Relaxed structures from a DFT study of P substituting for Sc at the Σ3 (112)[1-10] symmetric tilt grain boundary in L12 Al3Sc

They can include metastable forms and reference structures, such as a clean host or a free molecule. Learned potentials proposed many of the starting structures, and made any amorphous part.

A slab (Al180PSc59, net moment 0.9 μB), relaxed in r2SCAN with the first 40 atoms held:
240
Lattice="11.5587 7.0782 0 -11.5587 7.0782 0 0 0 37.88" pbc="T T F"
Sc -2.837 4.815 17.928
Sc 2.929 4.818 17.918
Sc -2.837 11.892 17.928
Sc 2.929 11.896 17.918
Al -5.735 4.847 17.97
Al 0.047 4.75 18.023
Al 5.824 4.847 17.97
Al 0.047 11.828 18.023
Al -9.948 7.14 18.99
Al -1.516 7.138 18.99
Al 1.611 7.14 18.99
Al 10.043 7.139 18.99
Al -7.164 7.185 18.992
Al -4.304 7.18 18.992
Al 4.395 7.185 18.992
Al 7.255 7.18 18.992
Sc 0.047 2.251 20.009
Sc 0.047 9.329 20.009
Al -7.126 4.617 20.231
Al -4.346 4.615 20.234
Al 4.433 4.617 20.231
Al 7.213 4.615 20.234
Al -1.445 4.704 20.295
Al 1.534 4.707 20.292
Al -1.445 11.782 20.295
Al 1.534 11.785 20.292
Sc -2.911 2.212 20.728
Sc 2.998 2.212 20.741
Al -5.736 9.197 20.747
Al 5.823 9.198 20.747
Sc -2.911 9.29 20.728
Sc 2.998 9.29 20.741
Al -7.139 6.947 21.748
Al 4.42 6.946 21.748
Al -10.132 7.026 21.709
Al -1.352 7.026 21.714
Al 1.427 7.026 21.709
Al 10.207 7.026 21.714
Al -4.331 6.947 21.751
Al 7.228 6.947 21.751
Al 9.136 6.916 6.368
Al 0.268 0.254 6.479
Al -2.747 7.121 6.529
Al -5.749 7.307 6.657
Al 6.07 7.272 6.657
Al -0.16 6.456 6.917
Al 1.687 2.274 7.042
Al -1.505 2.228 7.077
Al -4.161 9.379 7.194
Al -1.444 9.38 7.248
Al 4.34 9.377 7.178
Al 7.409 9.545 7.225
Al -7.218 9.576 7.195
P 0.037 4.029 7.271
Al 1.558 9.501 7.287
Sc -0.073 11.888 7.636
Al -5.591 4.807 7.876
Al 5.623 4.854 7.913
Sc 2.669 4.796 8.004
Sc 3.043 11.881 7.977
Sc -2.568 4.734 8.064
Sc -3.037 11.85 8.077
Al -10.059 7.147 8.866
Al -4.206 7.118 8.922
Al -7.218 7.228 8.906
Al 4.313 7.168 8.859
Al 10.174 7.151 8.893
Al 1.475 7.276 8.881
Al -1.445 7.246 9.043
Al 7.342 7.232 8.984
Al 2.938 2.482 9.721
Sc 0.075 2.57 9.669
Sc -5.699 9.539 9.733
Al 2.943 9.55 9.73
Al -2.798 2.449 9.757
Al -2.833 9.534 9.777
Sc 5.832 9.537 9.756
Sc 0.046 9.572 9.819
Al -7.156 4.847 10.522
Al -4.266 4.822 10.542
Al 4.353 4.853 10.53
Al -1.379 11.947 10.5
Al 1.471 11.947 10.472
Al 7.239 4.842 10.583
Al 1.497 4.863 10.611
Al -1.389 4.849 10.652
Al 0.058 0.137 11.372
Sc -8.618 7.205 11.423
Al -5.732 7.19 11.399
Sc 2.929 7.219 11.44
Al 5.81 7.194 11.404
Sc -2.858 7.193 11.493
Al 0.046 7.228 11.468
Sc 8.718 7.19 11.455
Al -1.377 2.47 12.275
Al 1.495 2.483 12.263
Al -7.176 9.564 12.258
Al -4.301 9.553 12.28
Al -1.401 9.565 12.3
Al 1.494 9.573 12.28
Al 4.395 9.554 12.269
Al 7.278 9.554 12.273
Sc -5.733 4.847 13.068
Al -2.836 4.812 13.085
Sc 0.054 4.844 13.1
Al 2.934 4.829 13.066
Sc 5.825 4.847 13.078
Al -2.837 11.907 13.081
Sc 0.05 11.934 13.058
Al 2.933 11.914 13.056
Al -10.068 7.219 13.926
Al -7.188 7.218 13.924
Al -4.287 7.212 13.942
Al 4.371 7.218 13.926
Al 7.277 7.218 13.935
Al 10.169 7.215 13.939
Al -1.392 7.219 13.967
Al 1.491 7.221 13.953
Sc -2.846 2.475 14.845
Al 0.049 2.471 14.809
Sc 2.944 2.483 14.838
Al -5.737 9.573 14.804
Al 0.044 9.562 14.819
Sc 2.943 9.565 14.833
Al 5.826 9.574 14.801
Sc -2.854 9.559 14.851
Al -7.182 4.871 15.542
Al 4.382 4.867 15.55
Al 1.479 11.93 15.548
Al -1.388 4.844 15.564
Al 1.482 4.848 15.558
Al -4.291 4.86 15.556
Al 7.275 4.869 15.552
Al -1.385 11.927 15.556
Sc -5.734 7.221 16.41
Sc 5.824 7.221 16.407
Sc 0.048 0.114 16.474
Al -8.609 7.217 16.452
Al -2.859 7.217 16.47
Sc 0.046 7.193 16.485
Al 2.95 7.222 16.459
Al 8.701 7.214 16.462
Al -1.45 2.393 17.457
Al 1.545 2.394 17.454
Al -1.449 9.474 17.457
Al 1.542 9.477 17.451
Al -7.154 9.507 17.558
Al -4.31 9.504 17.572
Al 4.404 9.507 17.554
Al 7.249 9.503 17.57
Al -2.857 4.577 22.624
Al 2.944 4.574 22.624
Al -2.857 11.655 22.625
Al 2.943 11.652 22.624
Sc -5.739 4.564 22.656
Sc 0.046 4.616 22.652
Sc 5.82 4.563 22.656
Sc 0.046 11.694 22.651
Al -1.382 2.222 23.288
Al 1.465 2.22 23.291
Al -4.29 9.28 23.35
Al -1.382 9.3 23.289
Al 1.465 9.297 23.291
Al 7.269 9.28 23.35
Al -7.175 9.281 23.355
Al 4.383 9.281 23.355
Sc -8.63 6.974 24.236
Al -5.73 6.966 24.233
Al 0.036 6.984 24.223
Sc 2.929 6.974 24.237
Al 5.828 6.965 24.233
Al 0.036 14.063 24.223
Sc -2.843 6.971 24.262
Sc 8.715 6.972 24.262
Al -7.177 4.611 25.111
Al -4.293 4.611 25.101
Al -1.399 4.612 25.09
Al 1.488 4.612 25.1
Al 4.381 4.61 25.11
Al 7.265 4.611 25.101
Al -1.399 11.689 25.089
Al 1.488 11.691 25.101
Al -2.841 2.235 25.895
Sc 0.035 2.25 25.861
Al 2.933 2.243 25.914
Sc -5.723 9.32 25.879
Al -2.841 9.314 25.895
Sc 0.035 9.328 25.861
Al 2.933 9.322 25.914
Sc 5.836 9.32 25.878
Al -10.111 6.968 26.728
Al -7.139 6.963 26.731
Al 1.449 6.968 26.729
Al 4.419 6.963 26.732
Al -4.29 6.959 26.797
Al -1.398 6.962 26.792
Al 7.269 6.959 26.797
Al 10.16 6.962 26.791
Sc -2.843 4.563 27.541
Sc -2.843 11.641 27.541
Al -5.716 4.586 27.649
Al 0.029 4.588 27.64
Sc 2.933 4.627 27.607
Al 5.842 4.586 27.65
Al 0.029 11.665 27.64
Sc 2.933 11.706 27.608
Al -1.379 2.227 28.45
Al 1.449 2.274 28.439
Al -7.138 9.353 28.442
Al 1.449 9.351 28.44
Al 4.42 9.352 28.442
Al -4.305 9.303 28.455
Al -1.379 9.305 28.451
Al 7.253 9.303 28.455
Al -8.625 7.114 28.99
Al 2.934 7.112 28.993
Al -2.843 6.848 29.329
Al 8.715 6.848 29.33
Sc -5.774 6.954 29.366
Sc 0.089 6.952 29.363
Sc 5.785 6.954 29.366
Sc 0.089 14.031 29.363
Al -7.056 4.489 30.185
Al -4.26 4.541 30.177
Al -1.425 4.542 30.179
Al 1.368 4.494 30.178
Al 4.5 4.492 30.185
Al 7.298 4.542 30.177
Al -1.426 11.621 30.18
Al 1.365 11.57 30.178
Sc -2.84 2.107 30.911
Sc 2.938 2.116 30.922
Al 0.014 2.34 30.922
Sc -2.841 9.186 30.911
Sc 2.938 9.194 30.923
Al -5.701 9.418 30.928
Al 0.013 9.417 30.923
Al 5.859 9.417 30.929
Al -8.631 6.218 31.401
Al 2.927 6.22 31.408
